Relaxed structures from a DFT study of an O vacancy in amorphous In-Ga-Zn oxide (In:Ga:Zn = 2:1:2)

They can include metastable forms and reference structures, such as a clean host or a free molecule. Learned potentials proposed many of the starting structures, and made any amorphous part.

A periodic cell (Ga14In28O90Zn28, charge +2), relaxed in r2SCAN:
160
Lattice="12.817 0 0 0 12.817 0 0 0 12.817" pbc="T T T"
Zn 6.333 0.752 0.029
In 3.615 1.823 0.109
O 2.195 5.939 0.074
Ga 3.267 7.458 0.058
Zn 8.301 7.859 0.062
Ga 0.753 12.764 0.144
O 2.29 8.96 0.15
O 5.865 8.866 0.38
O 7.051 11.778 0.575
O 8.83 9.586 0.717
Zn 10.704 10.955 0.658
O 7.609 6.163 0.761
O 2.405 3.361 0.871
O 11.959 9.436 0.882
O 11.972 12.454 0.922
O 2.223 0.538 1.117
O 12.315 2.768 1.227
Zn 10.951 7.786 1.17
O 4.159 11.088 1.216
O 9.188 1.354 1.34
Zn 11.093 4.364 1.349
Ga 5.874 10.461 1.327
O 5.326 1.845 1.371
O 12.062 6.098 1.411
Zn 11.195 1.187 1.644
Zn 5.891 7.208 1.57
Zn 3.041 5.143 1.743
O 3.952 7.058 1.756
Zn 8.255 12.402 1.961
Ga 1.131 2.973 2.103
Ga 2.972 12.04 2.208
Zn 0.276 9.603 2.42
O 9.742 11.209 2.537
O 1.372 11.214 2.622
Ga 5.59 3.01 2.715
O 9.716 7.859 2.66
Ga 8.813 9.541 2.688
O 4.461 4.467 2.833
In 8.207 5.661 2.751
O 6.984 10.133 2.759
O 9.937 4.186 2.906
O 1.357 4.681 3.044
O 7.27 3.689 3.092
In 0.23 6.403 3.232
O 1.217 8.148 3.212
In 8.862 2.259 3.29
O 6.646 7.06 3.363
Zn 3.167 8.04 3.361
O 7.676 0.452 3.578
O 10.751 1.185 3.566
O 1.408 2.065 3.734
O 3.438 12.568 3.879
O 4.256 9.486 4.002
O 12.093 10.313 4.162
In 10.68 11.988 4.239
In 6.276 8.98 4.337
Ga 0.837 11.523 4.331
O 5.252 2.461 4.501
Zn 12.357 1.703 4.564
Zn 10.072 7.612 4.578
O 8.923 5.99 4.74
O 8.646 9.254 4.678
In 3.353 1.656 4.751
In 4.394 5.06 4.806
O 11.749 6.107 4.803
Zn 1.15 3.924 4.867
O 3.229 6.748 4.929
In 10.341 4.439 5.034
Ga 7.36 12.356 5.125
O 12.565 12.736 5.177
O 8.853 2.864 5.396
Zn 6.904 3.203 5.358
O 12.207 3.374 5.449
In 3.81 11.036 5.356
O 6.125 11.012 5.536
O 2.898 3.665 5.642
Zn 7.376 6.549 5.627
O 1.699 10.631 5.662
O 9.161 12.043 5.764
O 6.131 4.941 5.972
In 12.721 9.458 6.054
O 6.084 7.92 6.169
O 10.883 8.243 6.267
O 3.713 0.291 6.408
O 7.098 0.974 6.365
In 9.551 9.963 6.464
O 0.845 7.763 6.735
In 2.955 7.689 6.766
In 12.036 6.415 6.929
In 9.09 1.364 7.057
O 11.116 1.546 7.127
O 3.857 9.658 7.108
O 11.443 10.826 7.111
O 10.607 4.727 7.219
Zn 12.156 12.701 7.248
In 5.989 9.635 7.416
In 5.427 0.695 7.506
Ga 11.872 3.23 7.469
O 0.614 4.542 7.494
In 2.696 4.169 7.717
O 8.033 6.496 7.662
O 3.855 5.962 7.762
In 5.921 6.157 7.928
O 8.096 9.829 7.943
Zn 2.6 0.829 7.97
O 0.777 0.656 8.232
O 3.781 2.461 8.222
O 5.798 11.573 8.333
O 8.555 2.755 8.524
In 8.782 4.746 8.546
O 2.588 8.025 8.938
O 6.06 8.097 9.002
In 2.861 10.119 8.965
Zn 11.537 10.212 9.045
O 12.322 6.49 9.08
Zn 7.698 11.412 9.073
O 8.889 0.088 9.155
O 6.37 4.599 9.224
In 8.328 8.027 9.192
O 0.737 10.067 9.227
O 2.999 12.21 9.329
O 12.051 3.337 9.353
O 10.346 8.75 9.374
O 5.915 1.233 9.461
Ga 0.328 4.843 9.519
Zn 0.741 8.065 9.474
O 2.216 4.934 9.724
In 5.077 3.131 9.828
Zn 3.396 6.521 9.829
O 11.638 12 9.756
Zn 7.814 1.642 9.891
In 0.875 12.359 10.026
O 9.165 6 10.172
In 5 12.117 10.293
Ga 10.168 12.675 10.537
In 10.947 7.205 10.594
O 4.125 10.158 10.718
O 6.829 11.037 10.776
In 5.682 8.742 11.034
O 7.825 8.666 11.161
O 10.397 1.486 11.393
In 12.102 2.678 11.39
O 3.875 3.258 11.43
O 4.328 7.139 11.378
O 0.046 7.787 11.354
O 0.698 1.139 11.51
O 0.198 4.573 11.472
Zn 2.306 4.33 11.736
O 7.504 1.906 11.768
O 9.647 11.498 11.848
O 1.298 11.29 11.925
O 4.633 0.285 12.007
Zn 8.904 5.437 12.102
Ga 8.061 10.59 12.093
Zn 0.538 9.438 12.293
Zn 3.172 10.583 12.401
Ga 9.11 2.23 12.535
O 10.1 7.003 12.457
O 9.915 3.885 12.624
Zn 0.31 6.242 12.589

A periodic cell (Ga14In28O90Zn28, charge +2), relaxed in r2SCAN:
160
Lattice="12.817 0 0 0 12.817 0 0 0 12.817" pbc="T T T"
Zn 6.299 0.782 0.031
O 2.225 5.973 0.136
Ga 3.258 7.531 0.115
Zn 8.383 7.926 0.095
Ga 0.715 12.786 0.106
In 3.578 1.786 0.18
O 2.32 9.062 0.154
O 5.955 8.965 0.416
O 7.063 11.841 0.607
O 8.877 9.673 0.745
Zn 10.675 10.967 0.657
O 7.717 6.209 0.779
O 11.991 9.507 0.939
O 11.955 12.466 0.907
O 2.438 3.379 0.958
O 2.178 0.483 1.122
O 12.314 2.789 1.24
Zn 11.031 7.82 1.233
O 4.144 11.088 1.274
O 9.195 1.378 1.378
O 5.321 1.906 1.374
Zn 11.145 4.417 1.425
Ga 5.886 10.533 1.387
O 12.117 6.135 1.471
Zn 5.94 7.301 1.554
Zn 11.198 1.189 1.675
Zn 3.089 5.18 1.817
O 4.014 7.105 1.76
Zn 8.251 12.418 2.034
Ga 1.122 3.008 2.138
Ga 2.943 12.041 2.263
Zn 0.191 9.712 2.569
O 9.784 11.252 2.605
Ga 5.588 3.059 2.748
O 9.813 7.956 2.717
Ga 8.854 9.589 2.731
In 8.211 5.696 2.797
O 7.031 10.214 2.805
O 9.946 4.213 2.929
O 1.381 11.258 2.859
O 4.46 4.503 2.959
O 1.266 8.216 3.021
O 7.289 3.729 3.073
O 1.331 4.686 3.089
In 8.857 2.289 3.326
In 0.336 6.48 3.298
O 6.716 7.149 3.328
Zn 3.201 8.136 3.277
O 7.697 0.487 3.648
O 10.748 1.211 3.584
O 1.39 2.034 3.724
O 3.623 12.64 3.819
O 4.313 9.523 4.013
In 10.645 12.027 4.34
In 6.348 9.005 4.37
O 12.143 10.323 4.415
Zn 12.374 1.72 4.524
O 5.32 2.421 4.506
Ga 0.775 11.58 4.534
Zn 10.168 7.683 4.635
In 3.39 1.698 4.723
O 3.154 6.82 4.744
O 8.676 9.271 4.731
O 8.99 6.058 4.771
O 11.792 6.132 4.812
Zn 1.136 3.924 4.897
In 4.365 5.161 4.948
In 10.377 4.47 5.03
Ga 7.348 12.434 5.218
In 3.942 11.106 5.305
O 12.46 12.808 5.305
O 8.851 2.926 5.433
Zn 6.889 3.241 5.381
O 12.197 3.355 5.485
O 2.889 3.628 5.597
O 6.168 11.021 5.574
Zn 7.472 6.572 5.721
O 9.129 12.081 5.837
O 6.226 4.99 5.971
O 1.76 11.029 5.988
O 6.155 7.951 6.213
O 3.742 0.274 6.343
O 10.925 8.287 6.386
O 7.032 1.028 6.466
In 12.781 9.593 6.494
In 9.534 9.992 6.521
In 2.994 7.697 6.647
O 0.916 7.769 6.553
In 12.12 6.469 6.912
O 3.856 9.652 7.09
In 8.965 1.532 7.165
O 10.7 4.778 7.207
O 3.895 5.869 7.173
O 10.982 1.658 7.312
O 11.314 10.928 7.258
Zn 2.173 12.613 7.329
Zn 11.923 12.793 7.389
Ga 11.944 3.249 7.493
O 0.659 4.516 7.498
In 5.979 9.708 7.459
In 5.28 0.913 7.589
In 2.76 4.153 7.685
O 7.999 6.465 7.801
In 5.858 6.238 7.895
O 8.081 9.904 8.007
O 0.74 0.71 8.102
O 4.103 2.648 8.062
O 5.767 11.701 8.329
O 8.264 2.989 8.573
In 9.093 4.839 8.559
O 0.659 9.739 8.753
O 2.763 7.817 8.953
O 6.06 8.177 9.025
In 2.84 9.946 9
O 12.361 6.474 9.077
Zn 7.665 11.537 9.079
O 8.882 0.215 9.198
In 8.313 8.093 9.242
Zn 11.546 10.245 9.18
O 2.855 12.059 9.176
O 12.037 3.397 9.401
O 10.334 8.793 9.442
Ga 0.405 4.84 9.525
Zn 0.904 7.881 9.492
O 5.871 1.308 9.594
O 5.33 5.182 9.591
O 2.285 4.922 9.68
O 11.736 12.052 9.829
In 4.952 3.19 9.891
Zn 7.765 1.723 9.97
Zn 3.693 6.335 9.982
In 0.948 12.682 10.013
O 9.265 6.012 10.242
In 4.947 12.144 10.263
Ga 10.201 12.725 10.545
In 11.021 7.259 10.614
O 4.109 10.192 10.714
O 6.81 11.088 10.785
In 5.695 8.809 11.078
O 7.841 8.716 11.206
O 10.391 1.526 11.413
O 3.683 3.119 11.435
O 0.126 7.838 11.353
In 12.028 2.82 11.497
O 0.247 4.652 11.493
O 4.382 7.244 11.52
O 0.68 1.28 11.564
O 7.495 1.991 11.847
Zn 2.277 4.337 11.822
O 1.287 11.361 11.821
O 9.651 11.516 11.809
O 4.572 0.214 12.044
Ga 8.048 10.641 12.106
Zn 9.017 5.482 12.185
Zn 0.558 9.489 12.364
Zn 3.191 10.698 12.403
O 10.188 7.077 12.491
Ga 9.122 2.258 12.586
O 10.034 3.888 12.625
Zn 0.346 6.308 12.643

A periodic cell (Ga14In28O90Zn28, charge +2), relaxed in HSE06:
160
Lattice="12.817 0 0 0 12.817 0 0 0 12.817" pbc="T T T"
Zn 6.311 0.801 0.03
O 2.223 5.956 0.121
Ga 3.254 7.508 0.108
Zn 8.377 7.925 0.077
O 2.315 9.033 0.135
Ga 0.72 12.788 0.1
In 3.593 1.788 0.187
O 5.941 8.973 0.414
O 7.058 11.851 0.626
O 8.852 9.669 0.744
Zn 10.684 10.971 0.668
O 7.73 6.201 0.787
O 11.996 9.504 0.944
O 11.969 12.474 0.912
O 2.454 3.369 0.981
O 2.191 0.481 1.107
Zn 11.019 7.82 1.212
O 12.332 2.788 1.302
O 4.141 11.099 1.274
O 9.201 1.392 1.39
O 5.325 1.929 1.374
Zn 11.145 4.392 1.428
Ga 5.883 10.538 1.387
O 12.107 6.126 1.452
Zn 5.929 7.311 1.557
Zn 11.207 1.192 1.683
Zn 3.1 5.173 1.818
O 4.001 7.097 1.757
Zn 8.252 12.421 2.054
Ga 1.14 3.018 2.165
Ga 2.943 12.05 2.266
Zn 0.207 9.707 2.571
O 9.782 11.244 2.604
O 9.821 7.971 2.708
Ga 8.845 9.584 2.727
Ga 5.581 3.062 2.758
In 8.197 5.697 2.797
O 7.024 10.206 2.805
O 9.931 4.215 2.934
O 1.387 11.26 2.861
O 4.471 4.513 2.982
O 1.251 8.192 3.033
O 7.285 3.727 3.106
O 1.336 4.701 3.104
In 8.867 2.284 3.336
In 0.306 6.468 3.268
O 6.723 7.163 3.321
Zn 3.193 8.136 3.289
O 10.743 1.198 3.592
O 7.708 0.494 3.669
O 1.411 2.052 3.754
O 3.597 12.648 3.834
O 4.314 9.537 4.013
In 10.659 12.014 4.324
In 6.338 9.011 4.368
O 12.156 10.325 4.421
Zn 12.374 1.719 4.521
O 5.327 2.412 4.51
Ga 0.788 11.575 4.535
Zn 10.152 7.687 4.624
In 3.405 1.702 4.748
O 8.671 9.254 4.728
O 8.98 6.056 4.762
O 11.798 6.133 4.807
O 3.18 6.854 4.781
Zn 1.143 3.925 4.91
In 10.376 4.486 5.016
In 4.349 5.187 4.954
Ga 7.375 12.419 5.232
Zn 6.898 3.332 5.306
In 3.95 11.111 5.302
O 12.466 12.801 5.286
O 8.843 2.95 5.431
O 12.184 3.361 5.471
O 2.905 3.642 5.603
O 6.163 11.025 5.576
Zn 7.475 6.598 5.727
O 9.151 12.018 5.793
O 6.203 5.033 5.964
O 1.772 11.025 5.981
O 6.171 7.982 6.213
O 3.756 0.278 6.355
O 10.927 8.288 6.376
O 7.073 0.965 6.518
In 12.778 9.597 6.487
In 9.532 9.98 6.511
O 0.91 7.783 6.579
In 2.984 7.707 6.674
In 12.114 6.482 6.898
O 3.857 9.651 7.103
In 8.957 1.597 7.172
O 10.694 4.794 7.193
O 3.89 5.888 7.197
O 10.969 1.668 7.291
O 11.314 10.914 7.251
Zn 2.191 12.589 7.348
Zn 11.914 12.796 7.36
Ga 11.932 3.264 7.464
O 0.668 4.506 7.477
In 5.977 9.719 7.458
In 5.297 0.91 7.593
In 2.772 4.16 7.682
O 7.985 6.473 7.818
In 5.854 6.248 7.901
O 8.08 9.911 7.996
O 0.732 0.649 8.113
O 4.092 2.64 8.06
O 5.756 11.699 8.347
O 8.284 3.018 8.586
In 9.098 4.862 8.551
O 0.666 9.746 8.758
O 2.755 7.828 8.964
O 6.054 8.186 9.019
In 2.849 9.941 9.011
O 12.357 6.464 9.059
Zn 7.664 11.546 9.08
O 8.884 0.223 9.223
In 8.297 8.115 9.236
Zn 11.54 10.237 9.164
O 2.85 12.037 9.199
O 12.04 3.397 9.366
O 10.318 8.78 9.434
Ga 0.408 4.835 9.497
Zn 0.886 7.887 9.476
O 5.868 1.325 9.586
O 5.319 5.162 9.569
O 2.28 4.912 9.665
In 4.921 3.182 9.884
O 11.722 12.024 9.862
Zn 7.762 1.731 9.971
Zn 3.692 6.33 9.973
In 0.931 12.639 10.014
O 9.285 5.994 10.237
In 4.956 12.137 10.277
In 11.009 7.255 10.595
Ga 10.195 12.717 10.562
O 4.122 10.19 10.72
O 6.822 11.102 10.795
In 5.689 8.798 11.08
O 7.816 8.705 11.192
O 0.103 7.819 11.342
O 10.402 1.523 11.42
In 12.033 2.795 11.428
O 3.681 3.111 11.44
O 0.664 1.259 11.542
O 0.245 4.615 11.469
O 4.383 7.238 11.517
Zn 2.265 4.314 11.822
O 1.285 11.354 11.829
O 9.643 11.523 11.835
O 7.518 2.001 11.851
O 4.595 0.245 12.029
Ga 8.04 10.658 12.126
Zn 9.03 5.476 12.185
Zn 0.55 9.469 12.361
Zn 3.183 10.671 12.409
O 10.179 7.088 12.466
Ga 9.137 2.26 12.593
O 10.043 3.883 12.627
Zn 0.342 6.279 12.621

A periodic cell (Ga14In28O90Zn28, charge +2), relaxed in r2SCAN:
160
Lattice="12.817 0 0 0 12.817 0 0 0 12.817" pbc="T T T"
Zn 6.309 0.836 0.084
Ga 3.17 7.542 0.147
Zn 8.332 7.882 0.101
Ga 0.71 0.033 0.18
In 3.583 1.848 0.223
O 2.162 5.982 0.182
O 2.123 9.05 0.187
O 5.88 8.963 0.438
O 12.026 9.496 0.602
O 7.02 11.854 0.613
O 8.808 9.625 0.739
Zn 10.736 10.982 0.654
O 7.654 6.173 0.787
O 11.93 12.532 0.935
O 2.425 3.425 0.998
O 2.178 0.584 1.175
Zn 11.017 7.917 1.175
O 12.298 2.818 1.289
O 4.112 11.113 1.27
O 9.153 1.405 1.39
O 5.312 1.944 1.433
Zn 11.108 4.431 1.423
Ga 5.855 10.543 1.394
O 12.055 6.165 1.481
Zn 5.878 7.328 1.6
Zn 11.163 1.24 1.71
Zn 0.809 9.499 1.719
O 3.938 7.148 1.797
Zn 3.049 5.205 1.863
Zn 8.237 12.432 2.004
Ga 1.106 3.035 2.17
Ga 2.924 12.086 2.26
O 9.745 11.257 2.523
O 1.336 11.187 2.56
O 9.782 7.959 2.67
Ga 8.82 9.596 2.704
Ga 5.536 3.086 2.819
In 8.17 5.692 2.797
O 6.995 10.229 2.81
O 9.901 4.209 2.925
O 4.428 4.55 3.024
O 1.312 4.719 3.119
O 1.227 8.253 3.086
O 7.245 3.731 3.159
In 0.286 6.502 3.274
In 8.824 2.277 3.353
O 6.683 7.159 3.353
Zn 3.166 8.142 3.376
O 10.721 1.215 3.62
O 7.706 0.448 3.657
O 1.394 2.072 3.753
O 3.475 12.592 3.89
O 4.293 9.526 4.055
Ga 0.655 11.298 4.236
O 11.878 10.26 4.304
In 10.603 12.008 4.277
In 6.324 9.04 4.393
Zn 12.402 1.641 4.55
O 5.279 2.393 4.556
Zn 10.078 7.688 4.578
O 8.632 9.285 4.718
In 3.341 1.674 4.764
O 8.955 6.04 4.771
O 11.823 6.102 4.844
O 2.987 6.844 4.839
Zn 1.101 3.936 4.92
In 10.366 4.449 5.013
In 4.271 5.208 5.005
Ga 7.357 12.362 5.206
O 12.558 12.665 5.158
O 8.83 2.916 5.449
Zn 6.879 3.288 5.362
In 3.743 11.057 5.381
O 12.171 3.303 5.472
O 1.639 10.519 5.575
O 6.12 11.018 5.612
O 2.857 3.627 5.652
Zn 7.427 6.564 5.717
O 9.148 12.028 5.838
O 6.156 4.997 5.99
In 12.636 9.453 6.126
O 6.1 7.94 6.225
O 10.829 8.213 6.327
O 3.692 0.26 6.41
O 7.087 0.963 6.453
In 9.535 9.978 6.53
In 2.9 7.753 6.731
In 12.037 6.412 6.943
O 0.795 7.842 6.977
In 9.013 1.478 7.152
O 11.04 1.536 7.232
O 10.65 4.712 7.189
O 3.828 5.89 7.183
O 3.793 9.706 7.166
Zn 12.104 12.692 7.216
O 11.439 10.809 7.261
In 5.373 0.757 7.537
Ga 11.911 3.18 7.481
O 0.599 4.481 7.502
In 5.943 9.693 7.465
In 2.697 4.189 7.721
O 7.949 6.434 7.802
Zn 2.531 0.747 7.899
In 5.805 6.242 7.902
O 8.063 9.868 8.004
O 0.707 0.709 8.21
O 3.701 2.396 8.19
O 5.76 11.645 8.397
O 8.295 2.937 8.547
In 9.061 4.81 8.555
O 2.77 7.864 8.973
O 6.014 8.156 9.04
O 12.258 6.41 9.073
In 2.824 10.023 9.095
Zn 7.668 11.473 9.117
O 8.841 0.182 9.21
In 8.283 8.057 9.247
Zn 11.571 10.189 9.171
O 2.911 12.172 9.331
O 11.956 3.365 9.389
Zn 0.871 7.809 9.386
O 10.316 8.752 9.415
O 5.852 1.329 9.507
Ga 0.322 4.806 9.542
O 5.18 5.084 9.507
O 0.731 9.842 9.593
O 2.201 4.952 9.69
In 4.814 3.1 9.876
O 11.669 11.987 9.88
Zn 7.749 1.723 9.959
Zn 3.629 6.333 10.005
In 0.867 12.554 10.078
O 9.206 5.983 10.241
In 4.945 12.152 10.335
In 10.974 7.226 10.624
Ga 10.154 12.699 10.561
O 4.085 10.201 10.806
O 6.79 11.053 10.816
In 5.666 8.794 11.1
O 7.797 8.665 11.206
O 0.114 7.669 11.299
O 10.333 1.516 11.401
In 11.988 2.77 11.476
O 3.652 3.185 11.483
O 0.2 4.596 11.506
O 4.285 7.273 11.541
O 0.638 1.264 11.573
O 7.467 2.013 11.832
Zn 0.499 9.542 11.796
Zn 2.206 4.348 11.863
O 1.32 11.431 11.924
O 9.609 11.532 11.865
O 4.617 0.339 12.051
Ga 8.026 10.635 12.145
Zn 8.97 5.459 12.19
O 10.137 7.048 12.498
Zn 3.123 10.673 12.457
Ga 9.092 2.264 12.585
O 10.012 3.882 12.628
Zn 0.277 6.273 12.652

A periodic cell (Ga14In28O90Zn28, charge +2), relaxed in HSE06:
160
Lattice="12.817 0 0 0 12.817 0 0 0 12.817" pbc="T T T"
Zn 6.317 0.927 0.096
Ga 3.157 7.516 0.147
Zn 8.314 7.899 0.057
Ga 0.739 0.04 0.171
In 3.588 1.857 0.219
O 2.139 5.969 0.18
O 2.113 9.021 0.195
O 5.85 8.98 0.444
O 12.026 9.51 0.618
O 8.727 9.644 0.703
Zn 10.797 11.032 0.691
O 6.971 11.931 0.688
O 7.649 6.181 0.809
O 2.436 3.423 1.018
O 11.981 12.571 0.971
Zn 11.002 7.919 1.146
O 2.204 0.59 1.163
O 4.104 11.141 1.272
O 9.16 1.437 1.394
O 5.299 1.993 1.43
O 12.316 2.841 1.361
Zn 11.1 4.425 1.419
Ga 5.828 10.541 1.415
O 12.045 6.171 1.466
Zn 5.882 7.318 1.582
Zn 11.174 1.274 1.713
Zn 0.816 9.501 1.737
O 3.936 7.133 1.788
Zn 3.057 5.203 1.87
Zn 8.25 12.482 2.045
Ga 1.126 3.059 2.203
Ga 2.925 12.105 2.275
O 9.738 11.262 2.508
O 9.784 8.011 2.645
O 1.349 11.193 2.568
Ga 8.803 9.611 2.685
Ga 5.527 3.102 2.834
In 8.148 5.687 2.79
O 6.987 10.243 2.815
O 9.888 4.217 2.936
O 4.435 4.565 3.052
O 1.324 4.743 3.143
O 1.228 8.228 3.079
O 7.241 3.733 3.17
In 0.265 6.499 3.248
O 6.686 7.174 3.347
In 8.835 2.296 3.361
Zn 3.173 8.145 3.375
O 10.708 1.204 3.623
O 7.713 0.479 3.69
O 1.417 2.092 3.782
O 3.442 12.605 3.919
O 4.3 9.555 4.036
Ga 0.664 11.313 4.237
O 11.89 10.278 4.301
In 10.613 12.003 4.258
In 6.317 9.045 4.382
Zn 12.403 1.649 4.521
O 5.283 2.381 4.554
Zn 10.049 7.711 4.553
O 8.946 6.054 4.748
O 8.628 9.296 4.706
In 3.358 1.678 4.807
O 11.829 6.104 4.83
Zn 1.106 3.946 4.941
O 3.03 6.885 4.864
In 10.362 4.48 4.997
In 4.253 5.229 5.014
O 12.556 12.675 5.138
Ga 7.383 12.348 5.213
Zn 6.87 3.325 5.336
O 8.821 2.942 5.448
O 12.154 3.309 5.449
In 3.733 11.055 5.38
O 1.635 10.53 5.573
O 6.119 11.035 5.632
O 2.874 3.636 5.661
Zn 7.405 6.563 5.689
O 9.172 11.989 5.803
O 6.13 5.014 5.985
In 12.63 9.47 6.115
O 6.122 7.96 6.193
O 10.834 8.222 6.301
O 3.722 0.259 6.444
O 7.129 0.908 6.493
In 9.533 9.966 6.515
In 2.889 7.767 6.745
In 12.048 6.43 6.917
O 0.789 7.866 6.95
In 9.027 1.517 7.126
O 11.044 1.547 7.226
O 10.649 4.73 7.165
O 3.812 5.908 7.193
O 3.789 9.715 7.16
Zn 12.109 12.69 7.178
O 11.429 10.797 7.26
Ga 11.906 3.211 7.426
O 0.604 4.519 7.44
In 5.419 0.646 7.549
In 5.94 9.677 7.452
In 2.689 4.211 7.72
O 7.926 6.393 7.809
In 5.788 6.232 7.899
Zn 2.555 0.738 7.97
O 8.067 9.835 7.988
O 0.725 0.556 8.232
O 3.613 2.417 8.224
O 8.322 2.92 8.537
In 9.068 4.787 8.532
O 5.8 11.589 8.469
O 12.265 6.427 9.041
O 2.748 7.88 8.966
O 5.939 8.149 8.972
In 2.86 10.012 9.107
In 8.259 8.013 9.192
Zn 11.544 10.178 9.163
Zn 7.715 11.401 9.163
O 8.839 0.145 9.274
O 12.022 3.355 9.322
Zn 0.855 7.839 9.39
O 10.279 8.738 9.416
O 2.96 12.139 9.37
O 5.835 1.331 9.472
Ga 0.324 4.832 9.508
O 5.152 5.046 9.471
O 0.751 9.881 9.599
O 2.183 4.968 9.676
Zn 7.736 1.707 9.939
In 4.766 3.074 9.859
Zn 3.628 6.331 9.98
O 11.646 11.922 9.98
In 0.864 12.431 10.082
O 9.305 5.876 10.221
In 4.972 12.109 10.377
In 10.95 7.209 10.597
Ga 10.161 12.722 10.603
O 4.116 10.176 10.825
O 6.857 10.938 10.878
O 7.668 8.263 11.114
In 5.669 8.734 11.098
O 0.076 7.665 11.285
O 10.365 1.565 11.39
In 12.051 2.728 11.364
O 0.652 1.216 11.53
O 3.642 3.184 11.484
O 0.188 4.569 11.473
O 4.252 7.259 11.533
O 7.508 2.018 11.817
Zn 0.488 9.524 11.819
Zn 2.198 4.347 11.861
O 4.667 0.394 12.02
O 1.333 11.411 11.952
O 9.604 11.675 12
Zn 8.953 5.477 12.174
Ga 8.012 10.846 12.297
O 10.121 7.073 12.47
Zn 3.125 10.623 12.473
Ga 9.118 2.295 12.584
Zn 0.259 6.253 12.628
O 9.976 3.915 12.668

A periodic cell (Ga14In28O90Zn28, charge +2), relaxed in r2SCAN:
160
Lattice="12.817 0 0 0 12.817 0 0 0 12.817" pbc="T T T"
Ga 3.256 7.566 0.028
Zn 8.319 7.995 0.026
Ga 0.716 0.042 0.103
In 3.573 1.909 0.078
O 2.189 6.048 0.056
O 2.316 9.093 0.068
O 5.812 8.999 0.325
Zn 10.661 11.057 0.619
O 7.012 11.883 0.565
O 8.826 9.721 0.686
O 2.369 3.46 0.819
O 7.589 6.326 0.771
O 11.93 9.557 0.888
O 11.935 12.559 0.874
O 2.19 0.602 1.073
O 12.256 2.887 1.127
Zn 10.95 7.889 1.158
O 4.108 11.197 1.202
O 9.156 1.467 1.324
O 5.29 1.951 1.325
Zn 11.059 4.495 1.329
Ga 5.821 10.573 1.304
O 12.047 6.209 1.386
Zn 5.875 7.333 1.448
Zn 11.163 1.29 1.614
Zn 3.007 5.229 1.734
O 3.945 7.175 1.736
Zn 8.243 12.515 1.929
Ga 1.072 3.076 2.027
Ga 2.911 12.132 2.212
Zn 0.137 9.745 2.51
O 9.729 11.319 2.53
O 9.698 7.973 2.638
Ga 5.551 3.08 2.706
In 8.196 5.769 2.736
Ga 8.81 9.654 2.662
O 6.964 10.157 2.693
O 1.32 11.31 2.669
O 4.454 4.566 2.81
O 9.9 4.298 2.877
O 1.316 4.779 2.982
O 1.2 8.248 3.024
O 7.229 3.822 3.064
In 0.232 6.514 3.216
In 8.822 2.368 3.278
Zn 3.107 8.282 3.276
O 6.441 7.066 3.359
O 7.656 0.555 3.545
O 10.725 1.298 3.534
O 1.336 2.143 3.612
O 4.25 9.668 3.942
O 3.4 12.692 3.862
In 10.674 12.101 4.235
In 6.258 9.144 4.336
O 12.071 10.409 4.275
O 5.309 2.423 4.445
In 4.931 5.836 4.364
Ga 0.803 11.611 4.389
Zn 12.348 1.831 4.502
Zn 10.163 7.755 4.555
In 3.349 1.783 4.72
O 8.937 6.149 4.684
O 8.616 9.332 4.658
Zn 1.154 3.984 4.787
O 11.705 6.252 4.752
O 3.307 6.97 4.835
In 10.321 4.553 5.006
Ga 7.337 12.488 5.108
O 12.541 0.059 5.177
Zn 6.83 3.38 5.292
O 8.799 3.007 5.365
O 12.175 3.505 5.403
In 3.805 11.181 5.35
O 6.123 11.118 5.505
O 2.736 3.538 5.691
O 1.7 10.793 5.737
O 9.132 12.153 5.72
Zn 7.588 6.788 5.777
O 6.209 5.167 5.896
O 6.126 8.045 6.13
O 10.896 8.389 6.308
O 3.728 0.376 6.383
O 7.096 1.066 6.374
In 12.775 9.655 6.37
In 9.529 10.088 6.431
O 0.871 7.798 6.553
In 2.953 7.771 6.725
In 12.047 6.52 6.884
In 9.061 1.516 7.021
O 11.078 1.697 7.109
O 3.853 9.751 7.074
O 11.328 11.039 7.144
Zn 12.12 0.052 7.209
O 10.584 4.853 7.189
Ga 11.869 3.362 7.446
In 5.968 9.758 7.413
In 5.405 0.876 7.494
O 0.587 4.663 7.484
In 2.71 4.253 7.63
O 3.842 6.069 7.742
O 8.05 6.622 7.705
Zn 2.567 0.943 7.853
In 5.908 6.242 7.882
O 8.074 9.951 7.923
O 0.741 0.876 8.177
O 3.82 2.542 8.202
O 5.778 11.714 8.292
O 8.543 2.866 8.526
In 8.797 4.85 8.559
O 0.609 9.984 8.701
O 2.576 8.125 8.919
In 2.768 10.23 8.88
O 6.046 8.196 8.964
Zn 7.679 11.552 9.043
O 8.914 0.191 9.15
O 12.301 6.595 9.052
Zn 11.465 10.363 9.063
O 6.368 4.701 9.186
In 8.308 8.17 9.199
O 12.017 3.457 9.349
O 2.907 12.316 9.263
Zn 0.723 8.129 9.432
O 10.307 8.891 9.419
O 5.917 1.337 9.467
Ga 0.33 4.942 9.478
O 2.221 5.003 9.677
In 5.075 3.242 9.819
Zn 3.387 6.607 9.79
Zn 7.815 1.729 9.881
O 11.701 12.091 9.857
In 0.882 12.68 10.009
O 9.156 6.116 10.173
In 4.958 12.227 10.229
Ga 10.18 12.795 10.537
In 10.947 7.314 10.575
O 4.07 10.278 10.63
O 6.789 11.153 10.741
In 5.627 8.864 10.981
O 7.774 8.789 11.152
O 4.318 7.231 11.347
O 0.041 7.932 11.323
O 10.386 1.609 11.393
In 12.056 2.856 11.424
O 3.869 3.356 11.415
O 0.188 4.729 11.44
O 0.696 1.33 11.536
Zn 2.302 4.444 11.701
O 7.474 2.004 11.754
O 1.261 11.412 11.824
O 9.602 11.625 11.827
O 4.572 0.35 11.97
Zn 8.89 5.563 12.083
Ga 8.016 10.712 12.065
Zn 0.531 9.549 12.342
Zn 3.161 10.745 12.338
O 10.091 7.12 12.441
Ga 9.075 2.339 12.52
O 9.873 4.003 12.606
Zn 0.309 6.375 12.57
Zn 6.282 0.846 12.805
